Relaxed structures: P-3m1 La2O2Se(0001) on R-3c Al2O3(0001)

4 cells of La2O2Se(0001) on 3 of Al2O3(0001), with [2-1-10] along [10-10]; the film is strained by +0.9% and +0.9% in the plane and −0.7% along its normal. The learned potential PET-MAD placed the film on the substrate, for up to three pairs of terminations. DFT then relaxed up to 6 Å on each side of the interface, with the rest of the substrate held and the rest of the film rigid, and the same atoms of each slab alone.

The interface (48 Al, 24 La, 96 O and 12 Se atoms), relaxed in r2SCAN+rVV10:
180
Lattice="0 8.2256 0 -7.1236 -4.1128 0 0 0 50.4" pbc="T T F"
Al -2.374 -1.37 6.715
Al -4.748 2.742 6.715
Al 0.001 2.742 6.715
O -6.32 -2.845 6.908
O -4.053 -1.332 6.907
O -6.249 0.062 6.907
O -1.5 0.062 6.907
O -3.945 1.268 6.908
O -6.427 2.781 6.907
O -1.678 2.781 6.907
O -3.874 4.175 6.907
O -1.571 5.381 6.908
Al -2.374 1.37 7.79
Al -4.749 5.483 7.79
Al 0 5.483 7.79
Al -4.749 0 8.054
Al 0 0 8.054
Al -2.374 4.112 8.054
O -5.489 -1.463 9.054
O -3.112 0.089 9.054
O -5.646 1.371 9.055
O -0.896 1.371 9.055
O -3.115 2.649 9.054
O -5.486 4.202 9.054
O -0.737 4.202 9.054
O -3.271 5.484 9.055
O -0.74 6.762 9.054
Al -4.749 2.741 9.929
Al 0 2.741 9.929
Al -2.374 6.854 9.929
Al -4.749 -2.742 10.386
Al -2.375 1.371 10.386
Al 0 5.484 10.386
O -6.396 -2.631 11.231
O -3.829 -1.371 11.231
O -6.396 -0.111 11.231
O -1.647 -0.111 11.231
O -4.022 1.482 11.231
O -6.203 2.742 11.231
O -1.454 2.742 11.231
O -4.022 4.001 11.231
O -1.647 5.595 11.231
Al -4.749 0 12.069
Al 0 0 12.069
Al -2.374 4.113 12.069
Al -2.374 -1.371 12.552
Al -4.749 2.742 12.552
Al 0 2.742 12.552
O -5.476 -1.259 13.39
O -3.295 0 13.39
O -5.476 1.26 13.39
O -0.727 1.259 13.39
O -3.102 2.853 13.39
O -5.669 4.113 13.39
O -0.92 4.113 13.39
O -3.102 5.372 13.39
O -0.727 6.966 13.39
Al -4.749 -2.742 14.228
Al -2.374 1.371 14.228
Al 0 5.484 14.228
Al -4.749 0 14.711
Al 0 0 14.711
Al -2.374 4.113 14.711
O -6.203 -2.742 15.549
O -4.022 -1.482 15.549
O -6.396 0.111 15.549
O -1.647 0.111 15.549
O -3.829 1.371 15.549
O -6.396 2.63 15.549
O -1.647 2.631 15.549
O -4.022 4.224 15.549
O -1.454 5.484 15.549
Al -2.374 -1.371 16.387
Al -4.749 2.742 16.387
Al 0 2.742 16.387
Al -4.749 -2.742 16.869
Al -2.374 1.371 16.869
Al 0 5.484 16.869
O -5.669 -1.371 17.708
O -3.102 -0.111 17.708
O -5.476 1.482 17.708
O -0.727 1.482 17.708
O -3.295 2.742 17.708
O -5.476 4.001 17.708
O -0.727 4.001 17.708
O -3.102 5.595 17.708
O -0.92 6.855 17.708
Al 0 0 18.519
Al -2.374 4.113 18.526
Al -4.75 -0.001 18.59
Al -2.381 -1.371 19.025
Al -4.743 2.737 19.026
Al 0.001 2.748 19.025
O -6.383 -2.831 19.836
O -1.482 -0.001 19.842
O -6.382 2.828 19.838
O -4.027 -1.275 19.935
O -6.214 0.013 19.933
O -4.004 1.262 19.943
O -1.642 2.839 19.872
O -3.846 4.115 19.87
O -1.639 5.388 19.869
Al -7.096 1.397 20.85
Al -4.787 -2.73 20.855
Al -2.365 1.333 20.864
Al -7.123 -4.111 21.07
Al -2.379 4.115 21.069
Al -4.743 -0.006 21.279
O -0.895 1.263 21.945
O -5.583 4.264 21.952
O -0.844 4.292 22.05
O -0.633 6.818 21.953
O -5.567 -1.407 22.133
O -5.555 1.396 22.145
O -2.995 2.706 22.067
O -3.292 5.355 22.059
O -3.127 -0.012 22.161
Al -0.185 2.741 22.426
Al -4.674 2.899 22.44
Al -2.266 6.694 22.446
O -0.565 2.646 24.175
O -4.611 3.28 24.188
O -1.957 6.373 24.187
O -4.801 -0.056 24.636
La -2.399 4.071 24.601
La -6.241 1.703 24.743
La -5.588 -2.193 24.76
La -2.591 0.28 24.859
Se -0.034 8.197 26.689
Se -3.603 2.114 26.932
Se -0.111 4.072 26.934
Se -3.544 6.118 26.914
La -4.798 -0.012 28.914
La -1.237 2.041 28.919
La -4.793 4.106 28.923
La -1.224 6.151 28.92
O -5.98 -2.068 29.543
O -2.418 -0.011 29.543
O -5.98 2.045 29.543
O -2.418 4.101 29.543
O -4.794 -0.012 31.302
O -1.233 2.045 31.302
O -4.794 4.101 31.302
O -1.233 6.157 31.302
La -5.98 -2.068 31.925
La -2.419 -0.011 31.925
La -5.98 2.045 31.925
La -2.419 4.102 31.925
Se -3.603 -2.069 33.973
Se -0.042 -0.012 33.973
Se -3.603 2.044 33.973
Se -0.042 4.101 33.973
La -4.792 -0.011 36.02
La -1.23 2.045 36.02
La -4.792 4.101 36.02
La -1.23 6.158 36.02
O -5.98 -2.068 36.643
O -2.418 -0.011 36.643
O -5.98 2.045 36.643
O -2.418 4.101 36.643
O -4.794 -0.012 38.402
O -1.233 2.045 38.402
O -4.794 4.101 38.402
O -1.233 6.157 38.402
La -5.98 -2.068 39.025
La -2.419 -0.011 39.025
La -5.98 2.045 39.025
La -2.419 4.102 39.025
Se -3.603 -2.066 41.086
Se -0.041 -0.009 41.086
Se -3.603 2.047 41.086
Se -0.041 4.104 41.086
La -4.795 -0.011 43.151
La -1.233 2.046 43.151
La -4.795 4.102 43.151
La -1.233 6.159 43.151
O -5.982 -2.067 43.682
O -2.42 -0.011 43.682
O -5.982 2.045 43.682
O -2.42 4.102 43.682

The strained slab of P-3m1 La2O2Se(0001) alone (24 La, 24 O and 12 Se atoms), relaxed in r2SCAN+rVV10:
60
Lattice="0 8.2256 0 -7.1236 -4.1128 0 0 0 33.6" pbc="T T F"
O -4.796 -0.007 7.111
O -1.232 2.044 7.111
O -4.79 4.106 7.112
O -1.23 6.161 7.112
La -5.98 -2.062 7.654
La -2.417 -0.005 7.654
La -5.981 2.048 7.654
La -2.421 4.107 7.654
Se -3.606 -2.063 9.699
Se -0.044 -0.007 9.699
Se -3.606 2.05 9.699
Se -0.045 4.106 9.699
La -4.794 -0.007 11.745
La -1.232 2.049 11.745
La -4.794 4.106 11.745
La -1.232 6.162 11.745
O -5.98 -2.062 12.371
O -2.418 -0.005 12.371
O -5.98 2.051 12.371
O -2.418 4.107 12.371
O -4.795 -0.006 14.13
O -1.233 2.05 14.13
O -4.795 4.107 14.13
O -1.233 6.163 14.13
La -5.981 -2.062 14.753
La -2.419 -0.005 14.753
La -5.981 2.051 14.753
La -2.419 4.107 14.753
Se -3.604 -2.063 16.8
Se -0.042 -0.007 16.8
Se -3.604 2.05 16.8
Se -0.042 4.106 16.8
La -4.792 -0.006 18.848
La -1.23 2.051 18.848
La -4.792 4.107 18.848
La -1.23 6.163 18.848
O -5.98 -2.062 19.471
O -2.418 -0.005 19.471
O -5.98 2.051 19.471
O -2.418 4.107 19.471
O -4.795 -0.006 21.23
O -1.233 2.05 21.23
O -4.795 4.107 21.23
O -1.233 6.163 21.23
La -5.981 -2.062 21.853
La -2.419 -0.005 21.853
La -5.981 2.051 21.853
La -2.419 4.107 21.853
Se -3.603 -2.06 23.913
Se -0.041 -0.003 23.913
Se -3.603 2.053 23.913
Se -0.041 4.109 23.913
La -4.795 -0.005 25.979
La -1.233 2.052 25.979
La -4.795 4.108 25.979
La -1.233 6.165 25.979
O -5.982 -2.062 26.51
O -2.42 -0.005 26.51
O -5.982 2.051 26.51
O -2.42 4.108 26.51
